Relaxed crystal structures

Ho5Pt2Te2 (Cmce), relaxed in r2SCAN:
{"group": "Cmce", "cell": {"a": 15.543, "b": 7.734, "c": 7.753}, "sites": [["Ho", "4a", 0, 0, 0], ["Ho", "16g", 0.1184, 0.1588, 0.3422], ["Pt", "8f", 0, 0.1405, 0.6371], ["Te", "8d", 0.2078, 0, 0]]}

Ho5Pt2Te2 (Cmcm), relaxed in r2SCAN:
{"group": "Cmcm", "cell": {"a": 4.094, "b": 15.546, "c": 14.767}, "sites": [["Ho", "4c", 0, 0.1121, 0.25], ["Ho", "8f", 0, 0.4653, 0.1284], ["Ho", "8f", 0, 0.7563, 0.1289], ["Pt", "4c", 0, 0.2993, 0.25], ["Pt", "4c", 0, 0.9267, 0.25], ["Te", "8f", 0, 0.117, 0.0362]]}
